Relaxed structures from a DFT study of W substituting for Ru at the Σ3 (112)[1-10] symmetric tilt grain boundary in CsCl-type RuAl

They can include metastable forms and reference structures, such as a clean host or a free molecule. Learned potentials proposed many of the starting structures, and made any amorphous part.

A periodic cell (Al64Ru63W), relaxed in r2SCAN:
128
Lattice="11.9321 0 0 0 11.9321 0 0 0 11.9321" pbc="T T T"
Ru 2.989 2.986 0.005
Ru 5.964 2.974 0.001
Ru 8.945 2.988 0.005
Ru 0.003 5.981 -0.001
Ru 2.977 5.966 0.001
Ru 5.973 5.957 0.001
Ru 8.957 5.967 0.001
Ru 2.987 8.943 0.005
Ru 8.947 8.941 0.004
Ru 5.965 8.954 0.002
Ru 5.952 11.929 0
Al 4.461 1.48 1.48
Al 7.463 1.482 1.48
Al 10.408 1.523 1.519
Al 1.485 4.47 1.487
Al 4.477 4.477 1.487
Al 7.46 4.471 1.489
Al 10.451 4.469 1.48
Al 4.485 7.446 1.482
Al 1.486 7.467 1.487
Al 7.453 7.454 1.486
Al 10.451 7.47 1.48
Al 4.465 10.445 1.487
Al 7.46 10.444 1.488
Al 1.537 1.583 1.578
Al 1.602 10.334 1.645
Al 10.342 10.393 1.583
Ru 0.005 11.925 2.885
Ru 2.993 0.009 2.99
Ru 5.966 -0.001 2.975
Ru 8.939 0.01 2.992
Ru 3.009 3.004 3.007
Ru 5.966 2.977 2.978
Ru 8.943 2.989 2.992
Ru 11.921 2.991 2.991
Ru 0 5.966 2.975
Ru 2.982 5.965 2.983
Ru 5.972 5.959 2.978
Ru 8.954 5.965 2.978
Ru 3.029 8.902 3.026
Ru 5.966 8.949 2.985
Ru 8.926 8.919 3.009
Ru 11.924 8.94 2.988
Al 1.482 1.485 4.47
Al 4.482 1.486 4.482
Al 7.456 1.49 4.476
Al 10.454 1.477 4.468
Al 1.486 4.473 4.474
Al 4.485 4.48 4.481
Al 7.463 4.469 4.471
Al 10.442 4.475 4.476
Al 4.498 7.432 4.494
Al 7.45 7.445 4.482
Al 1.481 7.451 4.481
Al 10.446 7.45 4.481
Al 1.49 10.441 4.476
Al 7.458 10.446 4.475
Al 10.445 10.448 4.471
Al 4.48 10.45 4.482
Ru 2.978 0 5.967
Ru 5.974 -0.001 5.963
Ru 8.957 -0.001 5.968
Ru -0.001 2.974 5.968
Ru 2.982 2.981 5.966
Ru 5.971 2.979 5.963
Ru 8.957 2.975 5.967
Ru 5.98 5.95 5.959
Ru 0 5.957 5.963
Ru 2.978 5.959 5.963
Ru 8.953 5.96 5.963
Ru 2.989 8.943 5.966
Ru 8.95 8.949 5.966
Ru -0.001 8.954 5.967
Ru 5.972 8.953 5.963
Ru 0.003 11.928 5.975
Al 4.485 1.484 7.448
Al 4.491 4.486 7.443
Al 1.479 7.448 7.448
Al 4.505 7.425 7.429
Al 7.445 7.439 7.441
Al 10.448 7.447 7.449
Al 4.484 10.453 7.448
Al 1.483 1.484 7.467
Al 7.453 1.488 7.454
Al 10.454 1.478 7.471
Al 1.484 4.476 7.455
Al 7.457 4.475 7.454
Al 10.443 4.478 7.455
Al 1.49 10.441 7.46
Al 7.455 10.447 7.455
Al 10.446 10.447 7.467
Ru 2.993 0.008 8.943
Ru 8.939 0.009 8.94
Ru 3.019 3.013 8.915
Ru 8.934 2.998 8.931
Ru 11.924 2.99 8.941
Ru 2.986 5.965 8.946
Ru 3.04 8.891 8.894
Ru 5.965 8.945 8.944
Ru 8.916 8.91 8.913
Ru 11.925 8.94 8.943
Ru 5.966 -0.001 8.956
Ru 5.966 2.98 8.952
Ru 0 5.965 8.956
Ru 5.972 5.959 8.955
Ru 8.951 5.965 8.953
Ru 0.008 11.923 9.122
Al 1.569 1.616 10.349
Al 1.638 10.299 10.28
Al 10.309 10.361 10.342
Al 10.375 1.555 10.405
Al 1.489 4.473 10.444
Al 4.477 4.478 10.449
Al 7.46 4.471 10.447
Al 1.489 7.463 10.443
Al 7.452 7.455 10.45
Al 10.448 7.468 10.449
Al 4.47 10.441 10.443
Al 7.457 10.441 10.444
Al 4.464 1.485 10.45
Al 7.461 1.485 10.451
Al 10.447 4.47 10.451
Al 4.486 7.446 10.454
Ru 0.005 2.901 11.929
Ru 0.009 9.177 11.928
W 0.116 11.804 11.868
Ru 2.769 11.921 11.928
Ru 9.029 11.925 11.929

A periodic cell (Al88Ru87W), relaxed in r2SCAN with the first 24 atoms held:
176
Lattice="8.4373 5.1668 0 -8.4373 5.1668 0 0 0 27.0687" pbc="T T T"
Al 1.055 0.953 0
Ru -3.164 3.517 0
Ru 1.055 3.517 0
Ru 5.273 3.517 0
Al -3.164 6.119 0
Al 1.055 6.119 0
Al 5.273 6.119 0
Ru 1.055 8.684 0
Ru -5.273 5.135 1.256
Ru -1.054 5.135 1.256
Ru 3.164 5.135 1.256
Ru 7.382 5.135 1.256
Al -1.054 2.572 1.362
Al 3.164 2.572 1.362
Al -1.055 7.739 1.362
Al 3.164 7.739 1.362
Al -1.054 2.572 25.707
Al 3.164 2.572 25.707
Al -1.055 7.739 25.707
Al 3.164 7.739 25.707
Ru -5.273 5.135 25.813
Ru -1.054 5.135 25.813
Ru 3.164 5.135 25.813
Ru 7.382 5.135 25.813
Ru 1.054 1.689 2.455
Al -3.165 4.279 2.517
Al 1.053 4.277 2.512
Al 5.272 4.279 2.518
Ru -3.165 6.856 2.454
Ru 1.053 6.855 2.455
Ru 5.272 6.855 2.454
Al 1.053 9.444 2.512
Al -1.059 0.891 3.742
Ru -5.275 3.47 3.733
Ru -1.055 3.469 3.735
Ru 3.162 3.47 3.733
Al -5.273 6.059 3.744
Al -1.057 6.059 3.744
Al 3.165 6.058 3.743
Ru -1.055 8.636 3.734
Al -3.165 2.591 4.912
Al 1.056 2.592 4.919
Ru -7.384 5.184 4.921
Ru -3.164 5.187 4.932
Ru 1.056 5.184 4.922
Ru 5.273 5.184 4.931
Al -3.165 7.762 4.92
Al 1.053 7.759 4.919
Ru -1.055 1.768 6.161
Al -5.279 4.354 6.161
Al -1.049 4.355 6.163
Al 3.164 4.351 6.166
Ru -5.271 6.936 6.165
Ru -1.058 6.937 6.164
Ru 3.163 6.935 6.162
Al -1.054 9.518 6.167
Al 1.056 0.878 7.35
Ru -3.164 3.477 7.344
Ru 1.055 3.465 7.361
Ru 5.274 3.47 7.369
Al 1.053 6.046 7.35
Al -3.164 6.063 7.379
Al 5.274 6.056 7.363
Ru 1.055 8.632 7.362
Al 3.175 2.64 8.61
Al -1.078 2.654 8.601
Ru -5.267 5.221 8.59
Ru -1.06 5.22 8.592
Ru 3.165 5.218 8.596
Ru 7.381 5.218 8.597
Al -1.064 7.807 8.61
Al 3.189 7.82 8.602
Ru 1.016 1.793 9.763
Al -3.164 4.324 9.758
Al 5.274 4.347 9.792
Al 1.045 4.363 9.782
Ru 5.274 6.936 9.798
Ru 1.093 6.96 9.764
Al 1.067 9.53 9.783
Ru -3.163 6.888 9.911
Al -5.388 6.144 10.94
Al -0.94 6.144 10.943
Al -1.055 0.96 11.001
Al 3.166 6.126 10.999
Ru 3.141 3.542 11.062
Ru -5.229 3.578 11.111
Ru -1.097 3.578 11.109
Ru -1.029 8.709 11.062
Al -3.163 2.658 12.193
Al 1.036 2.652 12.156
Al 1.074 7.819 12.156
Al -3.163 8.043 12.174
Ru -7.398 5.256 12.266
Ru 1.07 5.256 12.266
Ru 5.272 5.316 12.279
W -3.168 5.439 12.425
Ru -1.048 1.641 13.53
Al 3.157 4.226 13.529
Ru -5.238 6.779 13.456
Ru -1.09 6.78 13.457
Ru 3.155 6.808 13.53
Al -1.049 9.393 13.529
Al -5.369 4.165 13.588
Al -0.961 4.165 13.585
Ru -3.165 5.077 14.784
Ru 5.272 5.119 14.809
Ru -7.398 5.16 14.808
Ru 1.067 5.161 14.808
Al -3.163 2.499 14.907
Al 1.055 2.547 14.907
Al -3.163 7.671 14.89
Al 1.056 7.714 14.908
Al -1.063 0.856 16.048
Ru -5.269 3.44 16.004
Ru -1.057 3.441 16.005
Ru 3.172 3.439 15.977
Al -5.291 6.024 16.029
Al -1.038 6.025 16.029
Al 3.172 6.023 16.048
Ru -1.061 8.606 15.978
Ru 1.054 1.673 17.278
Al -3.162 4.232 17.31
Al 1.059 4.249 17.279
Al 5.275 4.241 17.289
Ru -3.164 6.825 17.255
Ru 1.054 6.84 17.278
Ru 5.273 6.831 17.285
Al 1.054 9.416 17.279
Al 3.167 2.56 18.449
Al -1.059 7.727 18.449
Al -1.055 2.561 18.463
Ru -5.272 5.142 18.462
Ru -1.055 5.142 18.462
Ru 3.164 5.135 18.467
Ru 7.384 5.135 18.467
Al 3.163 7.728 18.463
Al 1.056 0.815 19.707
Ru -3.165 3.397 19.717
Ru 1.057 3.4 19.703
Ru 5.272 3.396 19.706
Al -3.164 5.981 19.702
Al 1.055 5.981 19.707
Al 5.274 5.977 19.71
Ru 1.05 8.566 19.703
Ru -1.055 1.712 20.903
Al -5.277 4.299 20.897
Al -1.054 4.298 20.897
Al 3.163 4.298 20.9
Ru -5.273 6.881 20.9
Ru -1.055 6.88 20.9
Ru 3.164 6.879 20.903
Al -1.058 9.464 20.9
Al 1.053 2.549 22.148
Ru -7.385 5.14 22.139
Ru -3.166 5.14 22.138
Ru 1.053 5.14 22.14
Ru 5.271 5.139 22.14
Al 1.054 7.716 22.149
Al -3.165 2.547 22.155
Al -3.165 7.716 22.151
Al -1.058 0.86 23.324
Ru -5.275 3.438 23.331
Ru -1.055 3.438 23.331
Ru 3.162 3.437 23.331
Al -5.276 6.027 23.323
Al -1.058 6.027 23.323
Al 3.161 6.027 23.325
Ru -1.055 8.604 23.332
Ru 1.053 1.669 24.613
Al -3.165 4.257 24.552
Al 1.054 4.257 24.553
Al 5.272 4.256 24.552
Ru -3.166 6.835 24.614
Ru 1.052 6.836 24.614
Ru 5.272 6.835 24.615
Al 1.054 9.424 24.553

A periodic cell (Al88Ru87W), relaxed in r2SCAN with the first 24 atoms held:
176
Lattice="8.4373 5.1668 0 -8.4373 5.1668 0 0 0 27.0687" pbc="T T T"
Al 1.055 0.953 0
Ru -3.164 3.517 0
Ru 1.055 3.517 0
Ru 5.273 3.517 0
Al -3.164 6.119 0
Al 1.055 6.119 0
Al 5.273 6.119 0
Ru 1.055 8.684 0
Ru -5.273 5.135 1.256
Ru -1.054 5.135 1.256
Ru 3.164 5.135 1.256
Ru 7.382 5.135 1.256
Al -1.054 2.572 1.362
Al 3.164 2.572 1.362
Al -1.055 7.739 1.362
Al 3.164 7.739 1.362
Al -1.054 2.572 25.707
Al 3.164 2.572 25.707
Al -1.055 7.739 25.707
Al 3.164 7.739 25.707
Ru -5.273 5.135 25.813
Ru -1.054 5.135 25.813
Ru 3.164 5.135 25.813
Ru 7.382 5.135 25.813
Ru 1.054 1.682 2.454
Al -3.162 4.271 2.514
Al 1.051 4.271 2.513
Al 5.273 4.272 2.516
Ru 1.055 6.85 2.454
Ru 5.272 6.849 2.454
Ru -3.167 6.85 2.453
Al 1.053 9.438 2.515
Al -1.057 0.879 3.742
Ru -5.272 3.457 3.731
Ru -1.054 3.456 3.737
Ru 3.161 3.457 3.731
Al -5.276 6.045 3.744
Al -1.057 6.043 3.733
Al 3.164 6.045 3.742
Ru -1.056 8.625 3.738
Al -3.164 2.575 4.918
Al 1.054 2.575 4.92
Ru -7.386 5.168 4.927
Ru -3.163 5.166 4.925
Ru 1.053 5.166 4.923
Ru 5.275 5.167 4.929
Al -3.171 7.742 4.911
Al 1.061 7.742 4.911
Ru -1.055 6.914 6.145
Ru -1.055 1.739 6.167
Al -5.271 4.326 6.158
Al -1.054 4.329 6.171
Al 3.161 4.326 6.158
Ru -5.275 6.906 6.165
Ru 3.167 6.907 6.163
Al -1.054 9.502 6.184
Ru 5.273 3.439 7.345
Ru 1.057 8.605 7.346
Al 1.045 0.853 7.364
Ru -3.165 3.439 7.359
Ru 1.058 3.44 7.36
Al -3.143 6.031 7.358
Al 1.035 6.031 7.356
Al 5.284 6.02 7.366
Al -1.054 2.614 8.595
Al 3.171 2.62 8.606
Ru -5.239 5.207 8.577
Ru -1.054 5.186 8.605
Ru 3.13 5.207 8.577
Al -1.054 7.753 8.57
Al 3.16 7.787 8.605
Ru 7.384 5.137 8.694
Al 5.161 4.318 9.699
Al 1.168 9.484 9.702
Ru 1.073 1.735 9.792
Al -3.169 4.314 9.777
Al 1.062 4.315 9.778
Ru -3.134 6.924 9.82
Ru 1.027 6.925 9.818
Ru 5.257 6.901 9.794
Al -1.053 1.172 10.968
Al -5.281 6.051 11.017
Al -1.053 6.097 11.025
Al 3.174 6.051 11.017
Ru -5.266 3.484 11.085
Ru 3.159 3.484 11.084
Ru -1.054 3.585 11.082
W -1.057 8.884 11.201
Al -3.161 2.587 12.181
Al 1.052 2.588 12.18
Ru -7.579 5.09 12.155
Ru 5.471 5.089 12.154
Al -3.262 7.673 12.234
Al 1.15 7.675 12.232
Ru -3.167 5.175 12.279
Ru 1.057 5.176 12.278
Ru -1.056 1.669 13.527
Al -5.324 4.23 13.524
Al 3.211 4.23 13.524
Ru -5.317 6.816 13.534
Ru 3.203 6.817 13.534
Ru -1.057 6.884 13.509
Al -1.055 4.254 13.563
Al -1.054 9.437 13.795
Ru -7.365 5.196 14.813
Ru -3.183 5.2 14.791
Ru 1.07 5.202 14.791
Ru 5.253 5.194 14.811
Al -3.155 2.594 14.899
Al 1.047 2.596 14.899
Al -3.178 7.762 14.923
Al 1.069 7.764 14.922
Al -1.055 0.878 16.046
Ru -5.252 3.485 15.997
Ru -1.054 3.479 15.992
Ru 3.145 3.485 15.998
Al -1.056 6.037 16.043
Al -5.277 6.066 16.065
Al 3.167 6.066 16.064
Ru -1.055 8.596 16.077
Ru 1.046 1.71 17.278
Al -3.157 4.287 17.285
Al 1.052 4.287 17.285
Al 5.262 4.295 17.269
Ru -3.164 6.873 17.288
Ru 1.054 6.874 17.287
Ru 5.28 6.876 17.279
Al 1.069 9.462 17.269
Al -1.055 2.592 18.462
Al 3.157 2.59 18.457
Ru -5.269 5.166 18.476
Ru -1.054 5.166 18.472
Ru 3.161 5.166 18.476
Ru 7.383 5.163 18.471
Al -1.056 7.746 18.499
Al 3.168 7.757 18.457
Al 1.055 0.842 19.707
Ru -3.165 3.426 19.708
Ru 1.053 3.426 19.708
Ru 5.266 3.428 19.704
Al -3.162 6.008 19.716
Al 1.054 6.009 19.716
Al 5.274 6.008 19.708
Ru 1.059 8.595 19.704
Ru -1.054 1.731 20.904
Al -5.274 4.317 20.906
Al -1.057 4.316 20.904
Al 3.161 4.318 20.906
Ru -5.275 6.899 20.903
Ru -1.055 6.896 20.917
Ru 3.165 6.9 20.903
Al -1.057 9.481 20.902
Ru -7.385 5.156 22.14
Ru -3.166 5.156 22.144
Ru 1.052 5.156 22.145
Ru 5.272 5.156 22.14
Al -3.166 7.733 22.15
Al 1.056 7.733 22.15
Al -3.164 2.565 22.152
Al 1.054 2.565 22.153
Al -1.057 0.871 23.326
Ru -5.274 3.449 23.334
Ru -1.055 3.448 23.334
Ru 3.163 3.449 23.334
Al -5.277 6.038 23.325
Al -1.058 6.036 23.333
Al 3.162 6.038 23.326
Ru -1.055 8.615 23.334
Ru 1.053 1.675 24.615
Al -3.164 4.264 24.555
Al 1.053 4.264 24.555
Al 5.273 4.264 24.553
Ru -3.167 6.843 24.615
Ru 1.054 6.843 24.615
Ru 5.272 6.842 24.615
Al 1.054 9.431 24.553

A periodic cell (Al88Ru87W), relaxed in r2SCAN with the first 24 atoms held:
176
Lattice="8.4373 5.1668 0 -8.4373 5.1668 0 0 0 27.0687" pbc="T T T"
Al 1.055 0.953 0
Ru -3.164 3.517 0
Ru 1.055 3.517 0
Ru 5.273 3.517 0
Al -3.164 6.119 0
Al 1.055 6.119 0
Al 5.273 6.119 0
Ru 1.055 8.684 0
Ru -5.273 5.135 1.256
Ru -1.054 5.135 1.256
Ru 3.164 5.135 1.256
Ru 7.382 5.135 1.256
Al -1.054 2.572 1.362
Al 3.164 2.572 1.362
Al -1.055 7.739 1.362
Al 3.164 7.739 1.362
Al -1.054 2.572 25.707
Al 3.164 2.572 25.707
Al -1.055 7.739 25.707
Al 3.164 7.739 25.707
Ru -5.273 5.135 25.813
Ru -1.054 5.135 25.813
Ru 3.164 5.135 25.813
Ru 7.382 5.135 25.813
Ru 1.053 1.689 2.453
Al -3.166 4.278 2.512
Al 1.054 4.278 2.512
Al 5.271 4.278 2.516
Ru -3.166 6.856 2.454
Ru 1.053 6.856 2.454
Ru 5.272 6.855 2.453
Al 1.054 9.445 2.515
Al -1.057 0.89 3.743
Ru -5.274 3.468 3.734
Ru -1.056 3.465 3.723
Ru 3.162 3.467 3.734
Al -5.279 6.057 3.737
Al -1.056 6.056 3.738
Al 3.165 6.056 3.738
Ru -1.056 8.636 3.733
Al -3.16 2.594 4.915
Al 1.048 2.594 4.916
Ru -7.384 5.185 4.928
Ru -3.17 5.187 4.919
Ru 1.058 5.186 4.921
Ru 5.274 5.185 4.928
Al -3.166 7.762 4.918
Al 1.054 7.762 4.918
Al -1.055 4.338 6.122
Ru -1.055 1.759 6.165
Al -5.273 4.351 6.166
Al 3.162 4.352 6.166
Ru -5.28 6.934 6.155
Ru -1.056 6.931 6.155
Ru 3.169 6.933 6.155
Al -1.055 9.513 6.166
Al -3.179 6.056 7.346
Al 1.068 6.056 7.347
Al 1.056 0.883 7.367
Ru -3.156 3.47 7.356
Ru 1.047 3.47 7.357
Ru 5.271 3.471 7.362
Al 5.272 6.051 7.367
Ru 1.056 8.638 7.363
Ru -1.055 5.195 8.515
Al -1.055 2.625 8.613
Al 3.146 2.642 8.592
Ru -5.271 5.214 8.602
Ru 3.16 5.214 8.602
Ru 7.382 5.201 8.605
Al -1.055 7.809 8.594
Al 3.182 7.809 8.592
Ru 1.051 1.773 9.799
Al -3.138 4.362 9.784
Al 1.03 4.363 9.785
Al 5.281 4.356 9.794
Ru 5.277 6.94 9.799
Ru -3.185 6.951 9.775
Ru 1.075 6.95 9.776
Al 1.048 9.523 9.794
Al -1.057 6.078 10.78
Al -1.055 0.919 11.004
Al -5.263 6.135 11.012
Al 3.154 6.134 11.012
Ru -1.055 3.528 11.083
Ru -5.223 3.57 11.054
Ru 3.115 3.57 11.053
Ru -1.054 8.62 11.163
Al -3.279 7.9 12.134
Al 1.17 7.903 12.134
Al -3.161 2.663 12.187
Al 1.052 2.664 12.187
Ru -7.369 5.275 12.269
Ru 5.257 5.275 12.269
Ru -3.008 5.362 12.318
Ru 0.892 5.367 12.316
W -1.054 6.708 13.352
Ru -1.056 1.624 13.527
Al -5.23 4.263 13.53
Al 3.116 4.263 13.528
Ru -5.276 6.85 13.528
Ru 3.163 6.849 13.528
Al -1.058 9.454 13.545
Al -1.056 4.06 13.602
Ru -7.364 5.14 14.804
Ru 5.25 5.141 14.804
Ru -3.148 5.151 14.836
Ru 1.035 5.151 14.838
Al -3.168 2.525 14.913
Al 1.059 2.525 14.913
Al -3.222 7.713 14.919
Al 1.114 7.714 14.921
Ru -1.054 8.548 15.921
Al -1.056 0.824 16.038
Ru -1.054 3.418 16.028
Ru -5.254 3.474 16.016
Ru 3.147 3.473 16.015
Al -5.273 6.046 16.05
Al -1.055 5.992 16.076
Al 3.163 6.046 16.05
Ru 1.051 1.666 17.284
Al 5.285 4.247 17.279
Al -3.153 4.253 17.305
Al 1.046 4.252 17.304
Ru -3.164 6.844 17.285
Ru 1.054 6.843 17.285
Ru 5.276 6.834 17.284
Al 1.047 9.413 17.28
Al -1.055 2.556 18.473
Al 3.16 2.561 18.466
Ru -5.277 5.138 18.471
Ru -1.054 5.14 18.489
Ru 3.169 5.138 18.471
Ru 7.383 5.13 18.461
Al -1.055 7.729 18.452
Al 3.167 7.728 18.466
Al 1.054 0.814 19.713
Ru -3.165 3.399 19.715
Ru 1.053 3.399 19.713
Ru 5.275 3.4 19.704
Al -3.17 5.984 19.713
Al 1.061 5.984 19.713
Al 5.275 5.981 19.712
Ru 1.051 8.567 19.705
Ru -1.055 1.709 20.908
Al -5.277 4.297 20.902
Al -1.057 4.295 20.912
Al 3.164 4.297 20.902
Ru -5.275 6.879 20.909
Ru -1.055 6.881 20.904
Ru 3.165 6.879 20.908
Al -1.056 9.464 20.902
Ru -7.384 5.14 22.144
Ru -3.168 5.142 22.144
Ru 1.054 5.141 22.143
Ru 5.272 5.14 22.144
Al -3.163 2.549 22.155
Al 1.052 2.55 22.155
Al -3.164 7.717 22.151
Al 1.054 7.717 22.151
Al -1.057 0.86 23.328
Ru -5.274 3.438 23.333
Ru -1.056 3.437 23.335
Ru 3.163 3.438 23.333
Al -5.277 6.027 23.329
Al -1.057 6.027 23.325
Al 3.161 6.027 23.328
Ru -1.056 8.605 23.333
Ru 1.053 1.669 24.616
Al -3.165 4.258 24.555
Al 1.054 4.257 24.554
Al 5.273 4.257 24.554
Ru -3.165 6.837 24.615
Ru 1.052 6.836 24.615
Ru 5.271 6.836 24.616
Al 1.054 9.424 24.555

A slab (Al88Ru87W, net moment 5.5 μB), relaxed in r2SCAN with the first 24 atoms held:
176
Lattice="8.4373 5.1668 0 -8.4373 5.1668 0 0 0 38.54" pbc="T T F"
Al -1.054 2.571 17.3
Al 3.165 2.571 17.3
Al -1.054 7.738 17.3
Al 3.165 7.738 17.3
Ru -5.272 5.135 17.399
Ru -1.054 5.135 17.399
Ru 3.165 5.136 17.399
Ru 7.383 5.135 17.399
Al 1.055 0.956 18.665
Ru -3.163 3.521 18.657
Ru 1.055 3.522 18.657
Ru 5.274 3.521 18.657
Al -3.163 6.123 18.665
Al 1.055 6.123 18.665
Al 5.274 6.123 18.665
Ru 1.055 8.688 18.657
Ru -5.272 5.139 19.915
Ru -1.054 5.139 19.915
Ru 3.165 5.139 19.915
Ru 7.383 5.139 19.915
Al -1.054 2.576 20.02
Al 3.165 2.576 20.02
Al -1.054 7.743 20.02
Al 3.165 7.743 20.02
Al -3.164 2.481 6.5
Al 1.054 2.481 6.5
Ru -7.379 5.086 6.529
Ru -3.16 5.086 6.529
Ru 1.058 5.087 6.529
Ru 5.277 5.086 6.529
Al -3.164 7.648 6.5
Al 1.054 7.648 6.5
Ru -5.273 3.552 7.522
Ru -1.055 3.552 7.522
Ru 3.164 3.552 7.522
Ru -1.055 8.719 7.522
Al -1.052 0.952 7.649
Al -5.27 6.119 7.649
Al -1.052 6.119 7.649
Al 3.167 6.119 7.649
Ru 1.057 1.726 8.864
Al -3.163 4.298 8.901
Al 1.056 4.298 8.901
Al 5.275 4.298 8.901
Ru -3.162 6.892 8.864
Ru 1.057 6.892 8.865
Ru 5.276 6.892 8.864
Al 1.056 9.465 8.901
Al -1.052 2.619 10.023
Al 3.167 2.619 10.023
Al -1.052 7.786 10.023
Al 3.167 7.786 10.023
Ru -5.272 5.189 10.065
Ru -1.053 5.189 10.065
Ru 3.165 5.189 10.065
Ru 7.384 5.189 10.065
Al 1.056 0.855 11.297
Ru -3.163 3.436 11.286
Ru 1.056 3.436 11.286
Ru 5.274 3.436 11.286
Al -3.162 6.022 11.297
Al 1.057 6.022 11.297
Al 5.275 6.022 11.297
Ru 1.056 8.602 11.286
Ru -1.053 1.732 12.478
Al -5.273 4.317 12.493
Al -1.054 4.318 12.493
Al 3.165 4.317 12.493
Ru -5.272 6.899 12.478
Ru -1.053 6.899 12.478
Ru 3.166 6.899 12.478
Al -1.054 9.484 12.493
Al -3.163 2.568 13.734
Al 1.056 2.568 13.734
Ru -7.382 5.159 13.729
Ru -3.164 5.159 13.729
Ru 1.055 5.159 13.729
Ru 5.273 5.159 13.729
Al -3.163 7.735 13.734
Al 1.056 7.735 13.734
Al -1.056 0.876 14.908
Ru -5.273 3.452 14.921
Ru -1.054 3.452 14.921
Ru 3.165 3.452 14.921
Al -5.275 6.043 14.909
Al -1.056 6.043 14.909
Al 3.163 6.043 14.908
Ru -1.054 8.618 14.921
Al -3.164 4.268 16.141
Al 1.055 4.268 16.142
Al 5.273 4.268 16.142
Al 1.055 9.434 16.141
Ru 1.054 1.681 16.205
Ru -3.165 6.848 16.205
Ru 1.054 6.848 16.205
Ru 5.272 6.848 16.205
Ru 1.055 1.687 21.12
Ru -3.165 6.854 21.118
Ru 1.053 6.853 21.12
Ru 5.273 6.853 21.119
Al -3.163 4.276 21.181
Al 1.054 4.273 21.173
Al 5.273 4.275 21.179
Al 1.054 9.44 21.173
Al -1.058 0.874 22.4
Ru -5.276 3.456 22.396
Ru -1.051 3.455 22.397
Ru 3.164 3.456 22.393
Al -5.272 6.043 22.404
Al -1.059 6.042 22.404
Al 3.165 6.041 22.4
Ru -1.054 8.622 22.393
Al -3.163 2.574 23.577
Al 1.06 2.576 23.594
Ru -7.383 5.165 23.588
Ru -3.164 5.17 23.605
Ru 1.056 5.165 23.587
Ru 5.274 5.169 23.595
Al -3.163 7.747 23.591
Al 1.052 7.744 23.594
Ru -1.053 1.729 24.822
Al -5.283 4.317 24.826
Al -1.042 4.316 24.826
Al 3.165 4.312 24.824
Ru -5.265 6.899 24.829
Ru -1.06 6.899 24.829
Ru 3.166 6.897 24.822
Al -1.052 9.478 24.826
Al 1.057 0.843 26.02
Ru -3.161 3.44 26.014
Al 1.058 6.01 26.019
Al 5.276 6.025 26.038
Ru 1.062 3.429 26.052
Ru 5.276 3.435 26.054
Al -3.162 6.03 26.066
Ru 1.053 8.595 26.051
Al -1.08 2.59 27.248
Al 3.196 7.757 27.248
Al 3.189 2.573 27.262
Ru -5.274 5.163 27.256
Ru -1.049 5.164 27.256
Ru 3.171 5.156 27.257
Ru 7.381 5.156 27.258
Al -1.072 7.74 27.262
Ru 1.026 1.758 28.43
Al -3.161 4.262 28.42
Ru 1.09 6.925 28.43
Al 1.069 4.337 28.513
Al 5.277 4.326 28.506
Ru 5.277 6.883 28.487
Al 1.047 9.503 28.514
Ru -3.16 6.819 28.681
Al -1.034 0.866 29.643
Al -5.44 6.029 29.601
Al -0.88 6.029 29.601
Al 3.15 6.032 29.643
Ru 3.171 3.433 29.692
Ru -5.253 3.477 29.697
Ru -1.07 3.477 29.696
Ru -1.055 8.6 29.693
Al 1.063 2.598 30.878
Al -3.161 2.722 30.909
Al 1.054 7.764 30.879
Ru -7.41 5.208 31.022
Ru 1.087 5.207 31.021
Ru 5.276 5.392 31.027
W -3.162 5.534 31.005
Al -3.161 8.125 30.973
Ru -1.058 1.643 32.024
Al 3.176 4.245 32.041
Ru -5.057 6.688 31.988
Ru -1.264 6.688 31.987
Ru 3.174 6.812 32.025
Al -1.06 9.409 32.042
Al -5.409 4.145 32.123
Al -0.912 4.144 32.123
